Relaxed point defects in In3GeCdN5 (P21)

Each is one defect in a periodic cell, named by the atoms that it adds and removes. Nearby atoms may have rearranged, and its site needn't be the most stable one. Unless it was free, the lattice is the bulk crystal's, which may come from another functional.

One N vacancy (Cd8Ge8In24N39, charge +3), loosely relaxed in r2SCAN:
79
Lattice="2.9847 -5.6122 8.7427 -2.9847 -5.6122 -8.7427 11.9004 0 0.0135" pbc="T T T"
N -2.234 -6.146 -7.08
N 3.693 -6.138 -7.031
Ge 1.904 -5.616 -6.977
Ge 7.87 -5.602 -6.955
N 1.081 -6.265 -5.389
N 7.015 -6.254 -5.392
In -1.042 -6.125 -5.368
In 4.896 -5.61 -5.307
N 4.902 -3.476 -5.223
N 3.987 -6.258 -3.518
N 9.943 -6.176 -3.504
In 1.982 -5.634 -3.494
In 7.899 -5.621 -3.503
In 4.046 -8.387 -3.424
In 9.947 -8.376 -3.353
N 1.87 -3.442 -3.356
In 4.051 -2.801 -3.414
N 7.879 -9.053 -3.327
N 1.934 -9.049 -3.322
N 7.83 -3.44 -3.341
In 9.824 -2.714 -3.159
Ge 1.047 -8.399 -1.778
Ge 7.003 -8.413 -1.752
N 1.121 -6.533 -1.766
N 7.106 -6.545 -1.761
Ge 1.043 -2.772 -1.771
N 5.22 -8.979 -1.702
N 11.153 -8.96 -1.677
Cd 5.022 -5.631 -1.665
N 5.205 -3.364 -1.693
N 11.156 -3.361 -1.678
Ge 6.979 -2.794 -1.733
Cd 10.96 -5.63 -1.607
N 1.986 -9.069 -0.291
N 7.917 -9.089 -0.264
N 1.989 -3.464 -0.322
N 7.936 -3.47 -0.278
In 4.024 -8.398 -0.024
In 9.934 -8.433 0.039
In 1.962 -5.603 -0.034
In 7.892 -5.62 0.001
In 4.022 -2.795 0.012
In 7.876 -0.008 0
In 9.948 -2.793 0.08
N 3.981 -6.267 0.278
N 9.935 -6.288 0.307
N 3.971 -0.655 0.283
N 9.93 -0.638 0.297
Cd 0.837 -8.332 1.445
Cd 6.903 -8.436 1.65
Cd 0.937 -2.863 1.58
N 6.696 -6.178 1.714
N 0.772 -6.137 1.723
Ge 4.925 -5.587 1.733
Cd 6.917 -2.804 1.673
N 4.709 -9.346 1.786
N 10.817 -9.333 1.821
Ge 10.847 -5.609 1.788
N 4.833 -3.726 1.754
N 10.789 -3.739 1.79
N 4.041 -6.187 3.346
N 9.989 -6.24 3.357
In 7.877 -5.591 3.439
In 1.949 -5.48 3.42
In 9.882 -8.411 3.516
In 4.288 -8.291 3.504
N 7.916 -3.463 3.534
N 1.976 -3.305 3.533
In 4.07 -2.861 3.519
In 9.924 -2.827 3.523
N 6.974 -6.291 5.217
N 12.947 -6.291 5.17
In 10.901 -5.619 5.233
In 4.996 -5.598 5.275
N 4.095 -6.523 6.968
N 10.092 -6.542 6.975
Cd 8.001 -5.628 7.069
Cd 13.933 -5.607 7.093
In 4.942 -5.602 8.702

One N vacancy (Cd8Ge8In24N39, charge +1), loosely relaxed in r2SCAN:
79
Lattice="2.9847 -5.6122 8.7427 -2.9847 -5.6122 -8.7427 11.9004 0 0.0135" pbc="T T T"
N 3.701 -6.151 -7.026
N -2.213 -6.113 -7.027
Ge 1.913 -5.598 -6.977
Ge 7.877 -5.594 -6.957
N 7.015 -6.253 -5.393
N 1.049 -6.221 -5.39
In -1.038 -5.576 -5.31
In 4.901 -5.608 -5.301
N 4.93 -3.478 -5.213
N 3.987 -6.272 -3.52
N 9.948 -6.206 -3.519
In 1.988 -5.623 -3.49
In 7.914 -5.623 -3.498
In 3.996 -2.786 -3.453
In 10.009 -2.817 -3.474
In 4.025 -8.405 -3.425
In 9.972 -8.357 -3.414
N 1.862 -3.434 -3.371
N 7.894 -3.436 -3.356
N 1.912 -9.057 -3.328
N 7.88 -9.053 -3.331
Ge 1.045 -8.406 -1.755
Ge 7.012 -8.414 -1.751
N 1.13 -6.535 -1.76
N 7.099 -6.542 -1.758
Ge 1.044 -2.793 -1.77
Ge 7.018 -2.791 -1.767
N 5.22 -8.976 -1.701
N 11.152 -8.959 -1.692
Cd 5.016 -5.618 -1.668
N 11.152 -3.353 -1.72
N 5.219 -3.346 -1.732
Cd 10.957 -5.624 -1.624
N 1.976 -9.066 -0.253
N 7.926 -9.077 -0.252
N 1.981 -3.467 -0.296
N 7.93 -3.464 -0.278
In 4.03 -8.407 -0.002
In 9.969 -8.426 0.037
In 1.944 -5.619 -0.005
In 7.887 -5.616 0.006
In 4.035 -2.817 0.002
In 9.965 -2.803 0.012
In 7.886 -0.002 0.005
N 3.983 -6.265 0.276
N 9.929 -6.278 0.304
N 3.983 -0.667 0.283
N 9.941 -0.647 0.298
Cd 0.978 -8.438 1.7
Cd 6.87 -8.426 1.694
N 0.761 -6.188 1.726
N 6.694 -6.16 1.721
Cd 0.969 -2.79 1.656
Cd 6.898 -2.819 1.673
N 4.764 -9.335 1.796
N 10.824 -9.325 1.808
Ge 4.902 -5.614 1.768
Ge 10.862 -5.609 1.78
N 4.812 -3.737 1.78
N 10.801 -3.732 1.763
N 4.022 -6.27 3.342
N 9.997 -6.234 3.358
In 7.887 -5.585 3.441
In 1.946 -5.536 3.428
In 3.837 -8.456 3.507
In 9.905 -8.415 3.52
N 7.926 -3.454 3.533
N 1.964 -3.421 3.535
In 3.982 -2.805 3.516
In 9.939 -2.83 3.507
N 6.966 -6.268 5.215
N 12.947 -6.311 5.191
In 4.958 -5.636 5.234
In 10.938 -5.628 5.244
N 4.109 -6.535 6.979
N 10.091 -6.533 6.979
Cd 8 -5.636 7.069
Cd 13.93 -5.622 7.072
In 4.941 -5.612 8.713

One N vacancy (Cd8Ge8In24N39, charge +2, atomic moments summing to 0.6 μB), loosely relaxed in r2SCAN:
79
Lattice="2.9847 -5.6122 8.7427 -2.9847 -5.6122 -8.7427 11.9004 0 0.0135" pbc="T T T"
N -2.229 -6.14 -7.071
N 3.695 -6.137 -7.028
Ge 1.905 -5.606 -6.973
Ge 7.872 -5.597 -6.956
N 1.08 -6.259 -5.384
N 7.022 -6.249 -5.388
In -1.04 -6.002 -5.351
In 4.901 -5.612 -5.302
N 4.927 -3.482 -5.22
N 3.986 -6.266 -3.518
N 9.94 -6.199 -3.497
In 1.987 -5.619 -3.489
In 7.905 -5.608 -3.495
In 4.012 -2.791 -3.452
In 4.038 -8.397 -3.419
In 9.952 -8.379 -3.361
N 1.859 -3.432 -3.368
N 7.885 -3.425 -3.352
In 9.965 -2.764 -3.38
N 1.928 -9.065 -3.316
N 7.877 -9.053 -3.325
Ge 1.046 -8.406 -1.762
N 1.123 -6.538 -1.767
N 7.101 -6.539 -1.76
Ge 1.048 -2.785 -1.768
Ge 7.011 -2.789 -1.756
N 5.222 -8.98 -1.696
N 11.153 -8.968 -1.677
Ge 7.008 -8.409 -1.745
Cd 5.02 -5.616 -1.668
N 5.218 -3.346 -1.729
N 11.155 -3.346 -1.702
Cd 10.964 -5.613 -1.613
N 1.984 -9.06 -0.265
N 1.995 -3.476 -0.314
N 7.927 -3.469 -0.275
N 7.918 -9.072 -0.246
In 7.879 -11.219 0.004
In 4.034 -8.406 -0.006
In 9.956 -8.429 0.047
In 1.958 -5.621 -0.023
In 7.888 -5.62 0.006
In 4.037 -2.807 -0.002
In 9.947 -2.792 0.029
N 3.987 -6.27 0.273
N 9.934 -6.281 0.302
N 3.977 -0.662 0.285
N 9.929 -0.638 0.301
Cd 0.929 -8.383 1.603
Cd 0.943 -2.844 1.59
Cd 6.867 -8.428 1.695
N 6.695 -6.169 1.72
N 0.768 -6.147 1.726
Cd 6.91 -2.808 1.671
N 4.722 -9.339 1.815
N 10.831 -9.328 1.819
Ge 4.912 -5.607 1.752
Ge 10.852 -5.604 1.78
N 4.826 -3.736 1.76
N 10.784 -3.731 1.768
N 4.016 -6.217 3.341
N 9.994 -6.233 3.356
In 7.884 -5.583 3.437
In 1.945 -5.466 3.418
In 3.926 -8.387 3.525
In 9.898 -8.411 3.521
N 7.922 -3.452 3.534
N 1.971 -3.309 3.531
In 4.053 -2.85 3.522
In 9.935 -2.824 3.516
N 6.976 -6.276 5.214
N 12.952 -6.268 5.177
In 4.977 -5.634 5.246
In 10.916 -5.625 5.24
N 4.107 -6.531 6.976
N 10.094 -6.533 6.98
Cd 8.003 -5.636 7.068
Cd 13.934 -5.627 7.091
In 4.946 -5.599 8.703

One Cd vacancy (Cd7Ge8In24N40, charge -2), relaxed in r2SCAN:
79
Lattice="2.9847 -5.6122 8.7427 -2.9847 -5.6122 -8.7427 11.9004 0 0.0135" pbc="T T T"
N -2.243 -6.167 -7.057
N 3.717 -6.145 -7.038
Ge 1.926 -5.591 -6.982
Ge 7.864 -5.609 -6.98
N 1.06 -6.238 -5.415
N 6.999 -6.236 -5.394
In -1.064 -5.598 -5.307
In 4.903 -5.574 -5.307
N -1.014 -3.46 -5.247
N 4.94 -3.442 -5.222
N 3.954 -6.234 -3.549
N 9.958 -6.212 -3.519
In 1.904 -5.617 -3.475
In 7.971 -5.628 -3.485
N 1.921 -9.063 -3.358
In 4.005 -8.364 -3.439
In 10.007 -8.3 -3.38
N 1.914 -3.425 -3.35
In 10.001 -2.874 -3.396
In 4.015 -2.788 -3.441
N 7.877 -9.037 -3.327
N 7.852 -3.436 -3.338
Ge 1.064 -8.406 -1.767
Ge 6.997 -8.401 -1.761
N 1.22 -6.591 -1.776
N 7.041 -6.526 -1.765
Ge 1.032 -2.786 -1.768
Ge 7.001 -2.79 -1.762
N 11.183 -9.017 -1.698
N 5.197 -8.949 -1.707
Cd 4.961 -5.619 -1.667
N 5.204 -3.342 -1.709
N 11.178 -3.297 -1.699
N 1.989 -9.094 -0.277
N 7.945 -9.069 -0.29
N 1.977 -3.451 -0.283
N 7.922 -3.458 -0.278
In 1.821 -5.605 -0.05
In 4.002 -8.382 0.011
In 10.008 -8.35 -0.022
In 7.92 -5.613 -0.031
In 10.004 -2.882 -0.014
In 4.01 -2.809 0.009
N 3.928 -6.237 0.292
N 3.989 -0.656 0.277
N 9.924 -0.698 0.298
N 9.833 -6.315 0.444
Cd 6.924 -8.402 1.65
Cd 0.942 -8.423 1.655
N 0.73 -6.156 1.728
N 6.681 -6.136 1.698
Cd 0.95 -2.825 1.682
Cd 6.916 -2.808 1.668
N 4.837 -9.327 1.755
N 10.761 -9.348 1.757
Ge 4.89 -5.59 1.76
Ge 10.828 -5.614 1.8
N 4.825 -3.714 1.773
N 10.769 -3.735 1.8
N 4.039 -6.24 3.342
N 10.005 -6.231 3.422
In 7.9 -5.589 3.418
In 3.973 -8.429 3.498
In 9.942 -8.417 3.502
In 1.923 -5.598 3.451
N 7.92 -3.453 3.539
In 3.965 -2.81 3.509
In 9.934 -2.807 3.523
N 1.96 -3.465 3.556
N 6.984 -6.267 5.199
N 12.932 -6.323 5.229
In 4.977 -5.619 5.226
In 10.955 -5.613 5.276
N 4.161 -6.519 6.965
N 10.06 -6.526 6.995
Cd 13.946 -5.662 7.087
Cd 7.985 -5.609 7.064
In 4.927 -5.615 8.732
In 10.898 -5.607 8.74

One Cd vacancy (Cd7Ge8In24N40, charge -1, atomic moments summing to 0.7 μB), loosely relaxed in r2SCAN:
79
Lattice="2.9847 -5.6122 8.7427 -2.9847 -5.6122 -8.7427 11.9004 0 0.0135" pbc="T T T"
N -2.226 -6.165 -7.032
N 3.731 -6.147 -7.03
Ge 1.942 -5.589 -6.986
Ge 7.879 -5.604 -6.966
N 1.085 -6.236 -5.408
N 7.031 -6.239 -5.371
In -0.982 -5.542 -5.383
In 4.908 -5.578 -5.297
N -1.012 -3.435 -5.23
N 4.945 -3.449 -5.216
N 9.84 -6.351 -3.723
N 3.979 -6.246 -3.535
In 1.943 -5.615 -3.469
In 7.869 -5.579 -3.457
N 1.916 -9.064 -3.352
In 10.013 -8.46 -3.356
In 4.009 -8.376 -3.429
N 1.92 -3.424 -3.353
In 4.021 -2.783 -3.436
In 9.993 -2.793 -3.403
N 7.875 -9.026 -3.328
N 7.864 -3.418 -3.333
Ge 1.066 -8.397 -1.767
N 1.15 -6.571 -1.8
Ge 1.027 -2.795 -1.776
N 5.206 -8.95 -1.701
N 11.188 -9.02 -1.669
Ge 7.002 -8.402 -1.749
N 7.058 -6.526 -1.744
N 5.211 -3.345 -1.708
N 11.164 -3.312 -1.725
Ge 7.002 -2.783 -1.749
Cd 4.963 -5.618 -1.648
N 1.987 -9.09 -0.28
N 7.955 -9.073 -0.286
N 1.97 -3.458 -0.291
N 7.924 -3.455 -0.271
In 1.811 -5.613 -0.068
In 4.005 -8.383 0.012
In 10.005 -8.351 0.008
In 7.91 -5.605 0.002
In 10.007 -2.892 -0.018
In 4.004 -2.812 0.004
N 3.915 -6.241 0.291
N 3.993 -0.659 0.284
N 9.936 -0.708 0.322
N 9.842 -6.302 0.417
Cd 0.949 -8.412 1.65
Cd 6.925 -8.409 1.656
N 0.73 -6.152 1.722
N 6.667 -6.145 1.707
Cd 0.951 -2.829 1.661
Cd 6.91 -2.81 1.671
N 4.834 -9.328 1.758
N 10.776 -9.347 1.773
Ge 4.879 -5.59 1.759
Ge 10.829 -5.614 1.791
N 4.818 -3.714 1.768
N 10.775 -3.736 1.797
N 4.032 -6.232 3.345
N 9.997 -6.227 3.411
In 1.925 -5.588 3.429
In 7.888 -5.591 3.422
In 3.99 -8.414 3.5
In 9.937 -8.408 3.501
N 7.915 -3.455 3.541
N 1.967 -3.443 3.542
In 3.984 -2.809 3.51
In 9.925 -2.816 3.515
N 6.981 -6.264 5.208
N 12.928 -6.259 5.229
In 4.972 -5.621 5.232
In 10.927 -5.612 5.27
N 4.149 -6.526 6.973
N 10.068 -6.522 7.001
Cd 13.948 -5.67 7.114
Cd 7.987 -5.609 7.072
In 4.938 -5.614 8.725
In 10.91 -5.609 8.748

One Ge vacancy (Cd8Ge7In24N40, charge -4), relaxed in r2SCAN:
79
Lattice="2.9847 -5.6122 8.7427 -2.9847 -5.6122 -8.7427 11.9004 0 0.0135" pbc="T T T"
N 3.913 -6.229 -7.053
N -2.23 -6.133 -7.023
Ge 7.886 -5.603 -6.971
N 7.031 -6.233 -5.388
In -0.992 -5.588 -5.307
In 4.845 -5.591 -5.349
N 0.927 -6.329 -5.161
N -1.036 -3.439 -5.193
N 4.953 -3.449 -5.174
In 9.966 -8.352 -3.459
N 4.001 -6.251 -3.504
N 9.886 -6.233 -3.501
In 1.961 -5.638 -3.521
In 7.899 -5.604 -3.501
N 7.855 -9.033 -3.359
In 4.013 -8.386 -3.425
In 4.022 -2.789 -3.399
In 9.966 -2.783 -3.409
N 1.925 -9.076 -3.321
N 1.919 -3.437 -3.318
N 7.862 -3.425 -3.348
Ge 1.062 -8.398 -1.763
Ge 6.995 -8.401 -1.767
N 7.074 -6.528 -1.759
Ge 1.042 -2.795 -1.766
Ge 7 -2.787 -1.765
N 5.212 -8.947 -1.717
N 11.154 -8.931 -1.727
N 1.147 -6.533 -1.714
Cd 10.973 -5.633 -1.678
N 5.23 -3.375 -1.691
N 11.147 -3.367 -1.692
Cd 4.979 -5.625 -1.636
N 1.951 -9.08 -0.279
N 7.961 -9.072 -0.318
N 1.945 -3.474 -0.274
N 7.952 -3.479 -0.311
In 9.974 -8.414 0.001
In 1.948 -5.603 0.013
In 7.88 -5.607 -0.006
In 9.963 -2.778 0.015
In 4.017 -2.728 0.037
In 1.965 -0.03 -0.028
In 7.894 -0.011 0.023
In 4.032 -8.48 0.069
N 3.9 -0.679 0.152
N 10.006 -0.64 0.247
N 3.965 -6.264 0.285
N 9.927 -6.266 0.294
Cd 6.872 -8.504 1.676
Cd 0.976 -8.447 1.665
N 0.736 -6.167 1.72
N 6.705 -6.152 1.697
Cd 0.963 -2.784 1.666
Cd 6.861 -2.759 1.682
N 10.768 -9.334 1.765
N 4.857 -9.214 1.788
Ge 4.898 -5.615 1.771
Ge 10.857 -5.591 1.772
N 4.805 -3.749 1.773
N 10.763 -3.718 1.774
N 9.99 -6.242 3.337
N 4.036 -6.22 3.366
In 1.945 -5.605 3.439
In 7.87 -5.608 3.426
In 4.002 -8.463 3.477
In 9.926 -8.429 3.506
N 1.942 -3.491 3.521
In 3.968 -2.777 3.5
In 9.887 -2.787 3.498
N 7.91 -3.492 3.551
N 6.995 -6.275 5.209
N 12.892 -6.265 5.217
In 4.986 -5.636 5.246
In 10.894 -5.601 5.235
N 4.047 -6.539 6.931
N 10.09 -6.53 6.96
Cd 13.933 -5.582 7.054
Cd 7.972 -5.622 7.16

One Ge vacancy (Cd8Ge7In24N40, charge -3, atomic moments summing to 0.7 μB), loosely relaxed in r2SCAN:
79
Lattice="2.9847 -5.6122 8.7427 -2.9847 -5.6122 -8.7427 11.9004 0 0.0135" pbc="T T T"
N 4.066 -6.284 -7.058
N -2.242 -6.142 -7.023
Ge 7.88 -5.59 -6.968
N 7.007 -6.226 -5.392
In -0.982 -5.598 -5.306
In 4.864 -5.543 -5.269
N 0.94 -6.335 -5.158
N -1.022 -3.451 -5.2
N 4.953 -3.425 -5.176
N 3.983 -6.257 -3.493
N 9.889 -6.243 -3.509
In 1.942 -5.64 -3.503
In 7.908 -5.6 -3.5
N 7.853 -9.032 -3.357
In 3.997 -8.39 -3.422
In 9.968 -8.363 -3.45
In 4.011 -2.773 -3.396
In 9.975 -2.787 -3.421
N 1.916 -9.084 -3.314
N 1.917 -3.436 -3.313
N 7.865 -3.423 -3.345
Ge 6.989 -8.389 -1.775
N 7.073 -6.518 -1.763
Ge 1.04 -2.799 -1.759
Ge 6.993 -2.786 -1.77
N 5.21 -8.941 -1.722
N 11.152 -8.945 -1.714
Ge 1.061 -8.414 -1.749
N 1.137 -6.548 -1.705
Cd 10.971 -5.632 -1.681
N 5.227 -3.382 -1.702
N 11.143 -3.366 -1.693
Cd 4.975 -5.632 -1.63
N 1.961 -9.09 -0.265
N 7.958 -9.044 -0.317
N 1.935 -3.492 -0.269
N 7.939 -3.451 -0.295
In 9.981 -8.394 0.004
In 1.941 -5.621 0.02
In 7.882 -5.592 -0.014
In 3.997 -2.762 0.02
In 9.967 -2.783 0.011
In 1.982 -0.032 -0.005
In 4.044 -8.488 0.079
N 3.909 -0.721 0.072
N 3.963 -6.271 0.288
N 9.923 -6.252 0.29
N 9.967 -0.638 0.268
Cd 0.976 -8.446 1.671
Cd 6.884 -8.438 1.677
N 0.73 -6.169 1.727
N 6.703 -6.114 1.692
Cd 0.964 -2.795 1.67
Cd 6.824 -2.832 1.675
N 10.764 -9.325 1.767
N 4.905 -9.238 1.784
Ge 4.888 -5.614 1.776
Ge 10.855 -5.586 1.771
N 4.777 -3.747 1.774
N 10.76 -3.712 1.774
N 9.985 -6.23 3.338
N 4.036 -6.233 3.366
In 1.947 -5.616 3.442
In 7.87 -5.588 3.42
In 4.017 -8.482 3.465
In 9.932 -8.415 3.51
N 1.931 -3.503 3.528
N 7.904 -3.458 3.537
In 3.946 -2.783 3.517
In 9.896 -2.788 3.502
N 6.984 -6.263 5.188
N 12.898 -6.27 5.225
In 10.906 -5.601 5.224
In 4.971 -5.644 5.255
N 10.08 -6.527 6.947
N 4.052 -6.54 6.96
Cd 7.971 -5.608 7.116
Cd 13.937 -5.594 7.063
In 10.899 -5.569 8.677

One In vacancy (Cd8Ge8In23N40, charge -3), loosely relaxed in r2SCAN:
79
Lattice="2.9847 -5.6122 8.7427 -2.9847 -5.6122 -8.7427 11.9004 0 0.0135" pbc="T T T"
In 4.912 -5.621 -8.716
N -2.249 -6.159 -7.07
N 3.699 -6.159 -7.014
Ge 1.921 -5.59 -6.978
Ge 7.837 -5.629 -7.001
N 6.931 -6.285 -5.551
N 1.043 -6.223 -5.415
In -1.146 -5.6 -5.271
In 4.955 -5.606 -5.288
N -1.02 -3.458 -5.231
N 4.919 -3.464 -5.217
N 3.953 -6.257 -3.537
N 9.956 -6.228 -3.484
In 1.948 -5.623 -3.513
In 4.021 -8.385 -3.425
In 9.902 -8.294 -3.416
In 9.921 -2.882 -3.413
In 4.026 -2.794 -3.434
N 1.9 -9.039 -3.348
N 1.905 -3.432 -3.343
N 7.859 -3.262 -3.312
Ge 1.037 -8.397 -1.763
Cd 5.135 -5.615 -1.759
Ge 1.045 -2.784 -1.764
Ge 7.013 -2.767 -1.77
N 5.182 -8.989 -1.696
N 11.155 -8.959 -1.701
Ge 6.996 -8.404 -1.725
N 7.076 -6.595 -1.72
N 1.156 -6.53 -1.749
Cd 10.919 -5.626 -1.676
N 5.203 -3.33 -1.696
N 11.168 -3.343 -1.678
N 1.982 -9.061 -0.284
N 1.986 -3.443 -0.281
N 7.918 -3.441 -0.254
N 7.931 -9.104 -0.239
In 7.892 -5.613 -0.098
In 1.931 -11.209 -0.007
In 4.026 -8.377 0.001
In 9.958 -8.409 0.019
In 1.952 -5.594 -0.01
In 4.033 -2.798 0.016
In 9.966 -2.804 0.04
N 9.953 -0.649 0.189
N 9.934 -6.261 0.302
N 3.993 -6.232 0.273
N 3.965 -0.649 0.286
Cd 0.93 -8.423 1.671
Cd 6.918 -8.393 1.671
N 0.753 -6.147 1.698
N 6.716 -6.119 1.716
Cd 0.938 -2.813 1.681
Cd 6.927 -2.817 1.707
N 10.768 -9.353 1.753
N 4.824 -9.323 1.759
Ge 4.924 -5.583 1.763
Ge 10.85 -5.601 1.788
N 4.816 -3.708 1.793
N 10.761 -3.729 1.809
N 10.01 -6.288 3.349
N 4.051 -6.241 3.337
In 1.928 -5.599 3.443
In 7.935 -5.592 3.43
In 3.958 -8.431 3.5
N 1.937 -3.475 3.549
In 3.925 -2.786 3.514
In 9.961 -8.544 3.568
N 7.947 -3.466 3.565
In 9.964 -2.735 3.585
N 6.974 -6.273 5.196
N 12.947 -6.323 5.21
In 4.979 -5.61 5.221
In 10.931 -5.685 5.262
N 10.836 -3.502 5.444
N 4.144 -6.524 6.962
N 10.031 -6.491 7.032
Cd 13.942 -5.605 7.027
Cd 7.971 -5.618 7.073

One In vacancy (Cd8Ge8In23N40, charge -2, atomic moments summing to 0.7 μB), loosely relaxed in r2SCAN:
79
Lattice="2.9847 -5.6122 8.7427 -2.9847 -5.6122 -8.7427 11.9004 0 0.0135" pbc="T T T"
In 4.892 -5.624 -8.709
N -2.256 -6.159 -7.082
N 3.684 -6.16 -6.991
Ge 1.906 -5.588 -6.97
Ge 7.83 -5.626 -6.999
N 6.962 -6.278 -5.521
N 1.016 -6.217 -5.392
In -1.13 -5.562 -5.354
In 4.964 -5.611 -5.277
N 4.92 -3.47 -5.214
N -1.033 -3.446 -5.214
N 3.963 -6.269 -3.527
N 10.154 -6.337 -3.474
In 1.978 -5.606 -3.511
In 4.023 -8.398 -3.424
In 9.872 -8.442 -3.401
In 4.032 -2.79 -3.433
In 9.93 -2.81 -3.402
N 1.894 -9.036 -3.348
N 1.904 -3.421 -3.348
N 7.884 -3.274 -3.311
Ge 1.028 -8.39 -1.771
N 7.157 -6.586 -1.769
N 1.113 -6.514 -1.774
Cd 5.178 -5.627 -1.771
Ge 1.048 -2.778 -1.768
Ge 7.02 -2.777 -1.769
N 5.188 -8.98 -1.693
N 11.141 -8.942 -1.694
Ge 6.997 -8.398 -1.725
N 5.212 -3.342 -1.703
N 11.165 -3.332 -1.68
Cd 10.933 -5.584 -1.579
N 1.973 -9.047 -0.29
N 1.985 -3.444 -0.288
N 7.923 -9.109 -0.241
N 7.915 -3.446 -0.249
In 7.876 -5.616 -0.084
In 1.934 -11.201 -0.023
In 4.025 -8.378 0
In 9.941 -8.412 0.038
In 1.956 -5.595 -0.025
In 4.036 -2.801 0.002
In 9.953 -2.801 0.045
N 9.936 -0.649 0.202
N 9.921 -6.265 0.317
N 3.998 -6.23 0.252
N 3.959 -0.651 0.294
Cd 0.926 -8.409 1.668
Cd 6.908 -8.406 1.678
N 0.756 -6.136 1.691
N 6.705 -6.132 1.713
Cd 0.933 -2.815 1.659
Cd 6.915 -2.819 1.702
N 10.773 -9.353 1.757
N 4.807 -9.324 1.764
Ge 4.917 -5.587 1.754
Ge 10.847 -5.602 1.798
N 4.806 -3.712 1.783
N 10.762 -3.729 1.806
N 4.039 -6.235 3.329
N 10.003 -6.297 3.35
In 1.929 -5.578 3.427
In 7.925 -5.601 3.426
In 3.957 -8.421 3.502
N 1.939 -3.442 3.541
In 3.943 -2.791 3.507
In 9.96 -8.552 3.574
N 7.933 -3.474 3.558
In 9.94 -2.744 3.569
N 6.972 -6.268 5.202
N 12.944 -6.267 5.208
In 4.975 -5.611 5.215
In 10.904 -5.697 5.261
N 10.81 -3.512 5.438
N 4.132 -6.517 6.958
N 10.028 -6.502 7.035
Cd 7.971 -5.616 7.079
Cd 13.937 -5.604 7.052

One interstitial N atom (Cd8Ge8In24N41, charge +1, atomic moments summing to 1.4 μB), loosely relaxed in r2SCAN:
81
Lattice="2.9847 -5.6122 8.7427 -2.9847 -5.6122 -8.7427 11.9004 0 0.0135" pbc="T T T"
N -2.249 -6.177 -7.075
N 3.731 -6.163 -7.017
Ge 1.95 -5.595 -6.976
Ge 7.871 -5.589 -6.97
N 1.093 -6.26 -5.4
N 7.033 -6.219 -5.38
In -1.039 -5.88 -5.354
In 4.919 -5.579 -5.296
N 4.951 -3.452 -5.191
N 10.074 -3.585 -4.986
N 3.996 -6.253 -3.521
N 9.958 -6.308 -3.506
In 1.99 -5.624 -3.503
In 7.969 -5.596 -3.49
N 1.925 -9.044 -3.359
In 4.031 -8.385 -3.426
In 9.962 -8.446 -3.4
In 4.043 -2.786 -3.409
N 7.855 -9.041 -3.334
N 1.894 -3.435 -3.347
N 7.781 -3.428 -3.262
In 9.785 -2.637 -3.105
Ge 1.065 -8.398 -1.799
Ge 6.997 -8.393 -1.762
N 1.141 -6.528 -1.769
N 7.099 -6.523 -1.761
Ge 1.041 -2.778 -1.766
N 5.211 -8.951 -1.703
N 11.177 -8.951 -1.686
Cd 5.014 -5.622 -1.658
Cd 10.962 -5.623 -1.658
N 5.163 -3.351 -1.659
N 11.152 -3.35 -1.651
Ge 6.936 -2.786 -1.704
N 2.013 -9.081 -0.339
N 7.933 -9.078 -0.299
N 1.974 -3.458 -0.3
N 7.919 -3.448 -0.253
In 7.885 -11.218 0.005
In 4.039 -8.413 0.018
In 9.936 -8.392 -0.004
In 1.958 -5.596 -0.023
In 7.883 -5.596 0.002
In 3.999 -2.784 0.04
In 9.953 -2.802 0.095
N 3.981 -6.272 0.292
N 9.929 -6.249 0.295
N 9.92 -0.657 0.302
N 3.98 -0.641 0.3
Cd 0.824 -8.34 1.392
Cd 0.94 -2.85 1.634
N 4.92 -9.335 1.738
N 10.741 -9.331 1.746
Cd 6.988 -8.417 1.661
N 6.705 -6.157 1.721
N 0.755 -6.137 1.707
Cd 6.909 -2.81 1.701
Ge 4.92 -5.593 1.757
Ge 10.849 -5.599 1.79
N 4.831 -3.729 1.763
N 10.776 -3.732 1.815
N 2.25 -9.181 3.046
N 10.002 -6.257 3.36
N 4.055 -6.223 3.351
In 1.944 -5.582 3.434
In 7.894 -5.597 3.447
In 4.219 -8.365 3.467
In 9.96 -8.44 3.528
N 7.928 -3.468 3.549
N 1.977 -3.432 3.519
In 4.011 -2.843 3.503
In 9.923 -2.789 3.532
N 6.976 -6.271 5.227
N 12.917 -6.195 5.25
In 4.982 -5.607 5.256
In 10.874 -5.595 5.251
N 4.112 -6.526 6.973
N 10.062 -6.529 6.996
Cd 7.982 -5.601 7.087
Cd 13.957 -5.583 7.137
In 4.934 -5.601 8.728
